Relaxed structures from a DFT study of an interstitial O2 molecule in amorphous In-Zn oxide (In:Zn = 1:3)

They can include metastable forms and reference structures, such as a clean host or a free molecule. Learned potentials proposed many of the starting structures, and made any amorphous part.

A periodic cell (In18O83Zn54, charge -2), relaxed in HSE06:
155
Lattice="12.2725 0 0 0 12.2725 0 0 0 12.2725" pbc="T T T"
Zn 2.004 0.521 0.033
O 0.141 9.178 0.108
O 6.862 1.663 0.317
Zn 2.249 9.335 0.31
Zn 3.179 3.183 0.395
O 0.048 12.164 0.426
In 9.013 1.624 0.459
Zn 5.412 4.975 0.627
O 4.694 6.798 0.604
O 9.306 7.145 0.567
O 9.259 10.478 0.604
O 10.911 2.556 0.822
In 10.722 4.659 1.016
Zn 8.419 8.765 1.06
O 0.513 4.55 1.175
O 7.27 5.22 1.259
O 1.934 7.489 1.285
O 2.026 1.921 1.469
O 10.41 6.928 1.466
O 3.9 9.615 1.515
Zn 5.269 11.066 1.469
Zn 5.656 2.114 1.779
O 4.482 3.67 1.815
Zn 11.895 8.477 1.857
Zn 0.274 2.587 2.029
O 9.022 0.641 2.29
Zn 1.129 5.943 2.351
Zn 7.092 6.708 2.428
In 3.796 7.504 2.408
O 7.043 10.77 2.382
Zn 0.163 11.786 2.366
Zn 9.437 10.934 2.521
O 4.891 0.383 2.577
Zn 3.047 1.091 2.906
Zn 7.948 4.154 2.864
O 9.898 4.572 2.883
O 8.305 8.236 2.91
O 11.317 10.184 2.861
Zn 7.25 0.388 3.088
O 7.022 2.533 3.197
O 2.843 5.788 3.213
Zn 3.239 10.228 3.236
O 2.006 11.676 3.232
O 11.962 1.19 3.252
O 12.076 7.103 3.307
O 5.662 7.504 3.466
In 9.844 6.781 3.634
In 6.702 9.354 3.834
Zn 10.122 0.932 3.893
In 3.765 4.159 3.872
O 2.762 8.48 3.999
O 7.933 5.764 4.092
O 3.834 2.146 4.42
O 0.528 3.65 4.396
Zn 10.91 3.949 4.425
O 4.825 10.122 4.54
O 9.366 11.416 4.521
Zn 1.06 7.856 4.596
Zn 4.836 12.081 4.745
O 5.518 4.537 4.924
O 6.671 0.382 4.963
Zn 0.126 1.804 5.123
In 6.184 2.51 5.125
Zn 6.243 6.338 5.138
Zn 1.55 11.439 5.136
O 10.2 8.16 5.218
In 10.963 10.234 5.21
O 10.309 2.266 5.292
Zn 3.839 8.606 5.545
O 0.712 9.598 5.516
O 12.057 12.079 5.611
O 10.313 5.333 5.668
O 7.506 9.504 5.752
Zn 1.097 4.747 5.905
Zn 8.398 4.922 5.903
O 3.231 12.204 5.907
O 2.99 4.291 5.968
Zn 7.978 11.476 5.958
O 0.945 6.705 6.191
Zn 11.365 7 6.27
O 5.044 7.349 6.402
O 7.686 3.206 6.46
In 3.207 2.25 6.553
O 7.649 6.479 6.764
O 1.179 1.85 6.884
Zn 4.105 5.563 6.875
In 8.877 8.262 6.95
Zn 6.036 9.021 6.941
O 5.23 1.859 6.96
In 9.412 2.105 7.142
Zn 1.285 9.4 7.326
O 10.129 9.994 7.285
O 3.3 9.192 7.388
Zn 0.135 0.149 7.471
O 8.292 0.342 7.562
O 5.775 10.911 7.554
O 0.213 4.546 7.739
Zn 10.592 5.017 7.702
In 3.663 11.256 7.694
Zn 6.382 3.122 8.037
O 10.372 6.982 8.019
Zn 6.292 0.493 8.11
O 5.488 4.783 8.147
O 1.551 11.238 8.106
O 10.963 1.16 8.27
O 2.933 6.131 8.439
Zn 0.971 6.34 8.395
O 9.461 3.721 8.472
O 7.328 8.502 8.48
In 6.772 6.377 8.695
In 0.718 2.758 8.755
O 2.92 3.067 8.765
O 0.63 8.393 8.763
Zn 11.117 9.248 8.788
In 3.584 8 9.14
In 9.658 12.015 9.204
Zn 6.503 10.179 9.273
O 4.258 0.031 9.36
O 6.546 1.84 9.542
In 3.991 4.742 9.752
O 11.488 10.981 9.805
Zn 3.169 1.542 9.903
O 5.104 6.739 9.952
O 4.906 9.401 10.024
O 8.108 10.88 9.997
Zn 1.129 11.434 9.998
Zn 10.544 6.72 10.137
O 8.174 6.4 10.185
O 1.232 1.11 10.258
Zn 10.066 3.659 10.279
O 0.27 6.268 10.271
Zn 8.378 8.417 10.356
O 10.275 8.636 10.44
O 11.973 3.219 10.492
Zn 0.598 8.1 10.782
Zn 4.141 10.935 10.862
Zn 6.925 3.087 11.02
O 2.585 8.1 10.96
O 9.961 0.567 11.177
Zn 5.583 0.978 11.204
O 5.377 4.121 11.177
Zn 0.625 4.724 11.367
O 10.377 5.27 11.391
Zn 11.751 1.484 11.498
O 2.634 4.689 11.468
Zn 5.49 7.95 11.464
O 2.356 11.012 11.5
O 8.664 3.414 11.611
O 3.778 1.541 11.741
In 11.029 10.671 11.821
Zn 8.372 5.522 11.877
O 7.159 8.804 11.857
Zn 7.569 10.84 11.865
O 5.734 11.436 11.898
Zn 2.825 6.521 12.086
